Relaxed structures from a DFT study of Zn at the Σ9 (221)[1-10] symmetric tilt grain boundary in bcc Mo

They can include metastable forms and reference structures, such as a clean host or a free molecule. Learned potentials proposed many of the starting structures, and made any amorphous part.

A periodic cell (Mo143Zn), relaxed in r2SCAN with the first 21 atoms held:
144
Lattice="6.6838 6.6838 0 -6.6838 6.6838 0 0 0 25.7116" pbc="T T T"
Mo -2.228 5.874 0.525
Mo 2.228 5.874 0.525
Mo 0 12.558 0.525
Mo 0 4.36 0.55
Mo -2.228 11.044 0.55
Mo 2.228 11.044 0.55
Mo -2.228 2.847 0.97
Mo 2.228 2.847 0.97
Mo 0 9.531 0.97
Mo 0 1.44 1.784
Mo -2.228 8.124 1.784
Mo 2.228 8.124 1.784
Mo -2.228 5.255 23.908
Mo 2.228 5.255 23.908
Mo 0 11.939 23.908
Mo -4.456 6.87 24.622
Mo 0 6.87 24.622
Mo 4.456 6.87 24.622
Mo 0 1.664 24.924
Mo -2.228 8.348 24.924
Mo 2.228 8.348 24.924
Mo -4.455 6.612 2.278
Mo 0 6.613 2.277
Mo 4.456 6.612 2.276
Mo -2.228 5.048 2.837
Mo 2.228 5.048 2.838
Mo -0.001 11.732 2.837
Mo 0 3.601 3.25
Mo -2.228 10.284 3.249
Mo 2.228 10.285 3.249
Mo -4.456 8.803 3.804
Mo -0.001 8.803 3.805
Mo 4.457 8.803 3.805
Mo 0 0.65 4.365
Mo -2.229 7.333 4.366
Mo 2.227 7.333 4.365
Mo -4.456 5.831 4.873
Mo -0.001 5.831 4.876
Mo 4.456 5.832 4.876
Mo -2.229 4.34 5.391
Mo 2.227 4.341 5.39
Mo -0.001 11.025 5.391
Mo 0.001 2.856 5.919
Mo -2.229 9.54 5.919
Mo 2.228 9.54 5.916
Mo -4.457 8.057 6.441
Mo -0.002 8.057 6.438
Mo 4.456 8.057 6.438
Mo -2.229 6.566 6.976
Mo 2.228 6.566 6.975
Mo 0.001 13.25 6.976
Mo -4.455 5.082 7.505
Mo 0.003 5.082 7.499
Mo 4.454 5.083 7.499
Mo -2.224 3.59 8.009
Mo 2.227 3.593 8.017
Mo -0.004 10.273 8.009
Mo 0.002 2.114 8.536
Mo -2.231 8.798 8.536
Mo 2.228 8.799 8.523
Mo -4.456 7.307 9.074
Mo -0.004 7.301 9.073
Mo 4.46 7.302 9.074
Mo -2.224 5.82 9.59
Mo 2.228 5.829 9.595
Mo -0.005 12.504 9.59
Mo 2.228 11.031 10.119
Mo -0.002 4.351 10.159
Mo -2.227 11.035 10.16
Mo -2.231 2.858 10.63
Mo 2.227 2.867 10.645
Mo 0.001 9.541 10.629
Mo 2.228 8.112 11.045
Mo -0.002 1.443 11.06
Mo -2.224 8.126 11.059
Mo -4.455 6.509 11.716
Mo -0.009 6.504 11.748
Mo 4.465 6.504 11.75
Mo -2.242 5.009 12.074
Mo 2.228 5.04 12.077
Mo 0.014 11.693 12.073
Mo 0.021 0.782 13.38
Mo -2.189 2.287 13.395
Mo 2.228 2.313 13.411
Mo -2.248 7.464 13.38
Mo 2.228 7.533 13.386
Mo -0.041 8.97 13.393
Zn 2.227 10.564 13.672
Mo 0.013 3.821 13.854
Mo -2.243 10.505 13.857
Mo 2.227 5.241 14.636
Mo -2.207 5.226 14.675
Mo -0.022 11.911 14.672
Mo -4.457 6.715 15.137
Mo -0.002 6.753 15.132
Mo 4.458 6.753 15.132
Mo 0.011 1.626 15.692
Mo -2.24 8.309 15.691
Mo 2.227 8.323 15.706
Mo -2.233 3.071 16.119
Mo 2.227 3.07 16.117
Mo 0.005 9.755 16.118
Mo -4.457 4.559 16.675
Mo 0.01 4.557 16.663
Mo 4.446 4.557 16.663
Mo -2.22 6.024 17.23
Mo 2.227 6.035 17.209
Mo -0.011 12.708 17.229
Mo -4.457 7.53 17.733
Mo -0.007 7.528 17.734
Mo 4.461 7.528 17.734
Mo -0.003 2.336 18.248
Mo -2.228 9.02 18.247
Mo 2.227 9.017 18.26
Mo -2.223 3.82 18.78
Mo 2.228 3.819 18.782
Mo -0.006 10.503 18.78
Mo -4.457 5.303 19.293
Mo 0.006 5.305 19.299
Mo 4.447 5.305 19.298
Mo 0 0.112 19.835
Mo -2.229 6.796 19.835
Mo 2.227 6.798 19.834
Mo -4.456 8.279 20.355
Mo -0.002 8.28 20.359
Mo 4.458 8.28 20.358
Mo -0.002 3.09 20.874
Mo -2.227 9.774 20.874
Mo 2.227 9.776 20.872
Mo -2.23 4.568 21.387
Mo 2.227 4.564 21.391
Mo 0 11.252 21.387
Mo -4.457 6.067 21.941
Mo -0.001 6.067 21.938
Mo 4.455 6.066 21.938
Mo -0.001 0.86 22.448
Mo -2.23 7.544 22.448
Mo 2.227 7.543 22.447
Mo -2.23 2.341 23.013
Mo 2.227 2.342 23.014
Mo 0 9.025 23.014
Mo -0.003 3.826 23.495
Mo -2.228 10.511 23.495
Mo 2.228 10.511 23.494

A slab (Mo143Zn), relaxed in r2SCAN with the first 21 atoms held:
144
Lattice="6.6838 6.6838 0 -6.6838 6.6838 0 0 0 37.46" pbc="T T F"
Mo -2.228 5.254 17.166
Mo 2.228 5.254 17.166
Mo 0 11.938 17.166
Mo -4.456 6.879 17.912
Mo 0 6.879 17.912
Mo 4.456 6.879 17.912
Mo 0 1.674 18.195
Mo -2.228 8.359 18.195
Mo 2.228 8.358 18.195
Mo 0 4.345 19.529
Mo -2.228 5.859 19.489
Mo 2.228 5.86 19.489
Mo -2.228 11.029 19.529
Mo 2.228 11.029 19.529
Mo 0 12.543 19.489
Mo -2.228 2.831 19.951
Mo 2.228 2.831 19.951
Mo 0 9.515 19.951
Mo 0 1.417 20.765
Mo -2.228 8.102 20.765
Mo 2.228 8.101 20.765
Zn 2.228 7.665 6.41
Mo 0.013 0.921 6.509
Mo -2.24 7.605 6.509
Mo 2.228 2.333 6.97
Mo -2.126 2.397 6.96
Mo -0.101 9.081 6.96
Mo -0.01 3.888 7.422
Mo 2.228 10.482 7.41
Mo -2.218 10.571 7.422
Mo -2.228 5.336 7.862
Mo 2.228 5.294 7.884
Mo 0.001 12.02 7.862
Mo -4.456 6.767 8.318
Mo 0.051 6.812 8.274
Mo 4.406 6.812 8.274
Mo 0.006 1.586 8.883
Mo -2.234 8.27 8.883
Mo 2.228 8.304 8.923
Mo -2.213 3.071 9.404
Mo 2.228 3.066 9.415
Mo -0.015 9.755 9.404
Mo -4.456 4.571 9.912
Mo -0.012 4.56 9.92
Mo 4.469 4.56 9.92
Mo 2.228 6.048 10.448
Mo -2.216 6.05 10.447
Mo -0.012 12.734 10.447
Mo -4.456 7.534 10.986
Mo -0.007 7.535 10.977
Mo 4.463 7.535 10.977
Mo 0.003 2.348 11.541
Mo -2.231 9.032 11.541
Mo 2.228 9.028 11.504
Mo 2.228 3.84 12.046
Mo -2.231 3.831 12.055
Mo 0.004 10.515 12.055
Mo -4.456 5.315 12.551
Mo 0.001 5.328 12.565
Mo 4.455 5.328 12.565
Mo -0.002 0.124 13.102
Mo -2.226 6.808 13.102
Mo 2.228 6.808 13.093
Mo -4.456 8.281 13.631
Mo 0.007 8.289 13.618
Mo 4.45 8.289 13.619
Mo 0.001 3.096 14.132
Mo -2.229 9.779 14.132
Mo 2.228 9.78 14.145
Mo -2.229 4.569 14.644
Mo 2.228 4.568 14.647
Mo 0.001 11.253 14.644
Mo -4.456 6.066 15.198
Mo 0.002 6.062 15.199
Mo 4.454 6.062 15.199
Mo -0.004 0.858 15.71
Mo -2.224 7.542 15.71
Mo 2.228 7.544 15.711
Mo -2.225 2.338 16.276
Mo 2.228 2.34 16.27
Mo -0.002 9.022 16.276
Mo 0 3.828 16.748
Mo -2.227 10.512 16.748
Mo 2.228 10.513 16.746
Mo -4.456 6.59 21.269
Mo 0 6.59 21.269
Mo 4.456 6.59 21.269
Mo -2.228 5.026 21.813
Mo 2.228 5.025 21.813
Mo 0 11.709 21.813
Mo 0 3.574 22.231
Mo -2.228 10.258 22.231
Mo 2.228 10.258 22.23
Mo -4.456 8.777 22.796
Mo 0 8.778 22.795
Mo 4.456 8.778 22.795
Mo 0 0.629 23.349
Mo -2.228 7.313 23.349
Mo 2.228 7.313 23.349
Mo -4.456 5.81 23.847
Mo 0 5.81 23.847
Mo 4.456 5.81 23.847
Mo -2.228 4.325 24.363
Mo 2.228 4.325 24.363
Mo 0 11.009 24.363
Mo 0 2.848 24.899
Mo -2.228 9.532 24.899
Mo 2.228 9.532 24.899
Mo -4.456 8.041 25.413
Mo 0 8.041 25.413
Mo 4.456 8.041 25.413
Mo -2.228 6.549 25.931
Mo 2.228 6.549 25.931
Mo 0 13.233 25.931
Mo -4.456 5.06 26.486
Mo 0 5.06 26.486
Mo 4.456 5.06 26.486
Mo -2.228 3.569 27.018
Mo 2.228 3.569 27.018
Mo 0 10.253 27.018
Mo 0 2.081 27.55
Mo -2.228 8.765 27.55
Mo 2.228 8.764 27.55
Mo -4.456 7.27 28.061
Mo 0 7.27 28.061
Mo 4.456 7.27 28.061
Mo -2.228 5.794 28.596
Mo 2.228 5.794 28.596
Mo 0 12.478 28.596
Mo 0 4.312 29.167
Mo -2.228 10.996 29.167
Mo 2.228 10.996 29.167
Mo -2.228 2.855 29.606
Mo 2.228 2.855 29.606
Mo 0 9.538 29.606
Mo 0 1.387 30.041
Mo -2.228 8.071 30.041
Mo 2.228 8.071 30.041
Mo -4.456 6.56 30.512
Mo 0 6.56 30.512
Mo 4.456 6.56 30.512
Mo -2.228 5.133 30.968
Mo 2.228 5.133 30.968
Mo 0 11.817 30.968

A slab (Mo143Zn), relaxed in r2SCAN with the first 21 atoms held:
144
Lattice="6.6838 6.6838 0 -6.6838 6.6838 0 0 0 37.46" pbc="T T F"
Mo -2.228 5.254 17.166
Mo 2.228 5.254 17.166
Mo 0 11.938 17.166
Mo -4.456 6.879 17.912
Mo 0 6.879 17.912
Mo 4.456 6.879 17.912
Mo 0 1.674 18.195
Mo -2.228 8.359 18.195
Mo 2.228 8.358 18.195
Mo 0 4.345 19.529
Mo -2.228 5.859 19.489
Mo 2.228 5.86 19.489
Mo -2.228 11.029 19.529
Mo 2.228 11.029 19.529
Mo 0 12.543 19.489
Mo -2.228 2.831 19.951
Mo 2.228 2.831 19.951
Mo 0 9.515 19.951
Mo 0 1.417 20.765
Mo -2.228 8.102 20.765
Mo 2.228 8.101 20.765
Mo 0 0.929 6.495
Mo -2.228 7.612 6.495
Mo 2.228 7.612 6.495
Mo -2.228 2.35 6.952
Mo 2.228 2.35 6.952
Mo 0 9.033 6.952
Mo 0 3.864 7.425
Mo -2.228 10.548 7.425
Mo 2.228 10.548 7.425
Mo -2.228 5.33 7.859
Mo 2.228 5.33 7.859
Mo 0 12.014 7.859
Mo -4.456 6.791 8.299
Mo 0 6.792 8.3
Mo 4.456 6.792 8.3
Mo 0 1.588 8.869
Mo -2.228 8.272 8.869
Mo 2.228 8.272 8.869
Mo -2.228 3.065 9.407
Mo 2.228 3.065 9.407
Mo 0 9.749 9.407
Mo -4.456 4.556 9.911
Mo 0 4.556 9.911
Mo 4.456 4.556 9.911
Mo -2.228 6.049 10.451
Mo 2.228 6.049 10.451
Mo 0 12.733 10.451
Mo -4.456 7.539 10.979
Mo 0 7.539 10.978
Mo 4.456 7.539 10.978
Mo 0 2.344 11.539
Mo -2.228 9.028 11.539
Mo 2.228 9.028 11.539
Mo -2.228 3.833 12.052
Mo 2.228 3.833 12.051
Mo 0 10.517 12.052
Mo -4.456 5.326 12.56
Mo 0 5.325 12.56
Mo 4.456 5.325 12.56
Mo 0 0.123 13.1
Mo -2.228 6.807 13.1
Mo 2.228 6.806 13.099
Mo -4.456 8.284 13.628
Mo 0 8.284 13.628
Mo 4.456 8.284 13.628
Mo 0 3.093 14.13
Mo -2.228 9.777 14.13
Mo 2.228 9.777 14.13
Mo -2.228 4.568 14.646
Mo 2.228 4.568 14.646
Mo 0 11.251 14.646
Mo -4.456 6.059 15.197
Mo 0 6.059 15.197
Mo 4.456 6.059 15.197
Mo 0 0.857 15.712
Mo -2.228 7.541 15.712
Mo 2.228 7.541 15.713
Mo -2.228 2.338 16.265
Mo 2.228 2.338 16.267
Mo 0 9.022 16.265
Mo -2.228 10.512 16.75
Mo 0 3.828 16.75
Mo 2.228 10.511 16.751
Mo -4.456 6.589 21.27
Mo -0.001 6.592 21.272
Mo 4.457 6.592 21.272
Mo -2.231 5.025 21.811
Mo 2.228 5.028 21.809
Mo 0.003 11.709 21.811
Mo -0.001 3.575 22.232
Mo -2.227 10.259 22.232
Mo 2.228 10.258 22.233
Mo -4.456 8.783 22.782
Mo 0 8.779 22.796
Mo 4.456 8.779 22.796
Mo 0.002 0.631 23.356
Mo -2.23 7.315 23.356
Mo 2.228 7.314 23.351
Mo 0 5.809 23.842
Mo 4.456 5.809 23.842
Mo -4.456 5.813 23.852
Mo -2.229 4.324 24.363
Mo 2.228 4.322 24.366
Mo 0.001 11.008 24.363
Mo 0.001 2.845 24.899
Mo -2.229 9.529 24.899
Mo 2.228 9.535 24.906
Mo -4.456 8.038 25.425
Mo 0.006 8.043 25.417
Mo 4.449 8.043 25.417
Mo -2.217 6.546 25.924
Mo 2.228 6.543 25.928
Mo -0.012 13.23 25.924
Mo -4.456 5.063 26.482
Mo -0.009 5.06 26.493
Mo 4.465 5.06 26.493
Mo -2.232 3.568 27.023
Mo 2.228 3.574 27.015
Mo 0.003 10.252 27.023
Mo -0.01 2.077 27.545
Mo -2.218 8.761 27.545
Mo 2.228 8.768 27.553
Mo -4.456 7.3 27.978
Mo 0.011 7.265 28.061
Mo 4.444 7.265 28.061
Mo -2.273 5.811 28.612
Mo 2.228 5.778 28.589
Mo 0.045 12.495 28.612
Mo -0.006 4.3 29.163
Mo -2.223 10.984 29.163
Mo 2.228 10.986 29.204
Mo 2.228 2.802 29.584
Mo -2.232 2.857 29.616
Mo 0.004 9.541 29.616
Mo -0.032 1.372 30.012
Mo -2.196 8.056 30.012
Mo 2.228 8.079 30.057
Mo 0.016 6.532 30.511
Mo 4.44 6.532 30.511
Zn -4.456 6.667 30.648
Mo -2.167 5.118 30.946
Mo -0.061 11.802 30.946
Mo 2.228 5.119 30.954

A slab (Mo143Zn), relaxed in r2SCAN with the first 21 atoms held:
144
Lattice="6.6838 6.6838 0 -6.6838 6.6838 0 0 0 37.46" pbc="T T F"
Mo -2.228 5.254 17.166
Mo 2.228 5.254 17.166
Mo 0 11.938 17.166
Mo -4.456 6.879 17.912
Mo 0 6.879 17.912
Mo 4.456 6.879 17.912
Mo 0 1.674 18.195
Mo -2.228 8.359 18.195
Mo 2.228 8.358 18.195
Mo 0 4.345 19.529
Mo -2.228 5.859 19.489
Mo 2.228 5.86 19.489
Mo -2.228 11.029 19.529
Mo 2.228 11.029 19.529
Mo 0 12.543 19.489
Mo -2.228 2.831 19.951
Mo 2.228 2.831 19.951
Mo 0 9.515 19.951
Mo 0 1.417 20.765
Mo -2.228 8.102 20.765
Mo 2.228 8.101 20.765
Mo 0 0.929 6.494
Mo -2.228 7.613 6.494
Mo 2.228 7.613 6.494
Mo -2.228 2.35 6.952
Mo 2.228 2.35 6.952
Mo 0 9.034 6.952
Mo 0 3.865 7.424
Mo -2.228 10.549 7.424
Mo 2.228 10.549 7.424
Mo -2.228 5.331 7.859
Mo 2.228 5.331 7.859
Mo 0 12.015 7.859
Mo -4.456 6.792 8.299
Mo 0 6.792 8.299
Mo 4.456 6.792 8.299
Mo 0 1.588 8.868
Mo -2.228 8.272 8.868
Mo 2.228 8.272 8.868
Mo -2.228 3.066 9.406
Mo 2.228 3.066 9.406
Mo 0 9.75 9.406
Mo -4.456 4.557 9.911
Mo 0 4.557 9.911
Mo 4.456 4.557 9.911
Mo -2.228 6.05 10.45
Mo 2.228 6.05 10.45
Mo 0 12.733 10.45
Mo -4.456 7.539 10.977
Mo 0 7.539 10.977
Mo 4.456 7.539 10.977
Mo 0 2.344 11.538
Mo -2.228 9.028 11.538
Mo 2.228 9.028 11.538
Mo -2.228 3.833 12.051
Mo 2.228 3.833 12.051
Mo 0 10.517 12.051
Mo -4.456 5.326 12.559
Mo 0 5.326 12.559
Mo 4.456 5.326 12.559
Mo 0 0.123 13.098
Mo -2.228 6.807 13.098
Mo 2.228 6.807 13.099
Mo -4.456 8.284 13.627
Mo 0 8.284 13.627
Mo 4.456 8.284 13.627
Mo 0 3.094 14.129
Mo -2.228 9.778 14.129
Mo 2.228 9.778 14.129
Mo -2.228 4.568 14.644
Mo 2.228 4.568 14.645
Mo 0 11.252 14.644
Mo -4.456 6.059 15.197
Mo 0 6.059 15.197
Mo 4.456 6.059 15.197
Mo 0 0.858 15.712
Mo -2.228 7.542 15.712
Mo 2.228 7.542 15.712
Mo -2.227 2.339 16.264
Mo 2.228 2.338 16.264
Mo 0 9.022 16.264
Mo 0 3.827 16.748
Mo -2.228 10.511 16.748
Mo 2.228 10.512 16.747
Mo -4.456 6.595 21.265
Mo 0 6.594 21.264
Mo 4.456 6.594 21.264
Mo -2.229 5.029 21.814
Mo 2.228 5.028 21.814
Mo 0.001 11.712 21.814
Mo 0.003 3.577 22.23
Mo -2.23 10.261 22.23
Mo 2.228 10.263 22.221
Mo -4.456 8.779 22.794
Mo 0.002 8.783 22.798
Mo 4.454 8.783 22.798
Mo -0.002 0.63 23.345
Mo -2.226 7.314 23.345
Mo 2.228 7.317 23.35
Mo -0.001 5.812 23.844
Mo 4.458 5.812 23.844
Mo -4.455 5.809 23.851
Mo -2.23 4.325 24.361
Mo 2.228 4.332 24.368
Mo 0.003 11.008 24.361
Mo 0.008 2.848 24.899
Mo -2.235 9.532 24.899
Mo 2.228 9.53 24.913
Mo -4.455 8.036 25.406
Mo -0.005 8.043 25.412
Mo 4.462 8.043 25.412
Mo -2.22 6.552 25.94
Mo 2.228 6.553 25.921
Mo -0.007 13.236 25.94
Mo -4.455 5.062 26.481
Mo -0.003 5.065 26.485
Mo 4.46 5.065 26.485
Mo -2.218 3.566 27.019
Mo 2.228 3.576 27.022
Mo -0.009 10.25 27.019
Mo 0.016 2.083 27.545
Mo -2.243 8.767 27.545
Mo 2.228 8.774 27.506
Mo -4.455 7.268 28.048
Mo 0.021 7.284 28.076
Mo 4.436 7.284 28.076
Mo -2.246 5.791 28.588
Mo 2.228 5.818 28.576
Mo 0.019 12.475 28.588
Mo 2.229 10.936 29.134
Mo 0.001 4.321 29.161
Mo -2.228 11.005 29.161
Mo -2.163 2.871 29.596
Mo 2.229 2.867 29.621
Mo -0.063 9.555 29.596
Mo 0.024 1.392 30.039
Mo -2.251 8.075 30.039
Zn 2.229 8.12 30.214
Mo -0.058 6.539 30.489
Mo 4.515 6.539 30.49
Mo -4.455 6.554 30.507
Mo 2.229 5.246 30.931
Mo -2.258 5.12 30.965
Mo 0.032 11.804 30.965
